Relaxed point defects in Sb4Te2S (R-3m)

Each is one defect in a periodic cell, named by the atoms that it adds and removes. Nearby atoms may have rearranged, and its site needn't be the most stable one. Unless it was free, the lattice is the bulk crystal's, which may come from another functional.

One Sb vacancy (S9Sb35Te18), relaxed in r2SCAN+D4:
62
Lattice="12.5616 0 0 -6.2808 -10.8787 0 16.7488 9.6699 -14.1841" pbc="T T T"
S 10.548 -1.163 -14.172
S 14.674 -1.083 -14.175
S 18.737 -1.136 -14.174
S 12.68 2.371 -14.175
S 16.654 2.363 -14.153
S 14.665 5.916 -14.174
Sb 12.583 0.012 -12.568
Sb 16.729 0.013 -12.577
Sb 20.945 -0.022 -12.641
Sb 14.656 3.603 -12.577
Sb 18.801 3.602 -12.56
Sb 23.065 3.615 -12.576
Sb 16.734 7.271 -12.641
Sb 20.944 7.289 -12.576
Sb 25.136 7.26 -12.626
Te 8.375 -2.417 -10.866
Te 20.946 4.84 -10.907
Te 12.554 -2.452 -10.847
Te 16.763 -2.466 -10.84
Te 10.434 1.219 -10.847
Te 18.889 1.216 -10.832
Te 12.527 4.871 -10.84
Te 16.779 4.871 -10.832
Te 14.64 1.2 -10.709
Sb 10.469 -1.208 -7.893
Sb 14.658 -1.237 -7.851
Sb 12.538 2.434 -7.851
Sb 16.76 2.424 -7.902
Sb 8.356 -4.819 -7.836
Sb 12.593 -4.826 -7.797
Sb 6.285 -1.233 -7.836
Sb 8.398 2.44 -7.797
Sb 4.184 -4.837 -7.676
Sb 10.466 -3.613 -6.296
Sb 8.385 -0.009 -6.296
Sb 12.561 0 -6.321
Sb 16.745 0.013 -6.316
Sb 14.665 3.616 -6.316
Sb 18.828 3.618 -6.268
Sb 6.316 -3.606 -6.189
Sb 14.63 -3.594 -6.168
Sb 10.483 3.588 -6.168
Te 2.097 -6.042 -3.456
Te 10.47 -6.011 -3.457
Te 6.31 1.194 -3.457
Te 6.291 -6.043 -3.44
Te 4.193 -2.409 -3.44
Te 8.462 -2.367 -3.382
Te 12.495 -2.372 -3.389
Te 10.474 1.128 -3.389
Te 14.636 1.197 -3.45
Sb 2.177 -8.535 -1.761
Sb 6.201 -8.535 -1.758
Sb 4.187 -4.835 -1.754
Sb -0.022 -4.726 -1.761
Sb 8.414 -4.723 -1.759
Sb 1.99 -1.241 -1.758
Sb 6.398 -1.23 -1.759
Sb -2.097 -8.463 -1.634
S 4.183 -7.29 -0.078
S 2.059 -3.611 -0.078
S 6.312 -3.608 -0.068
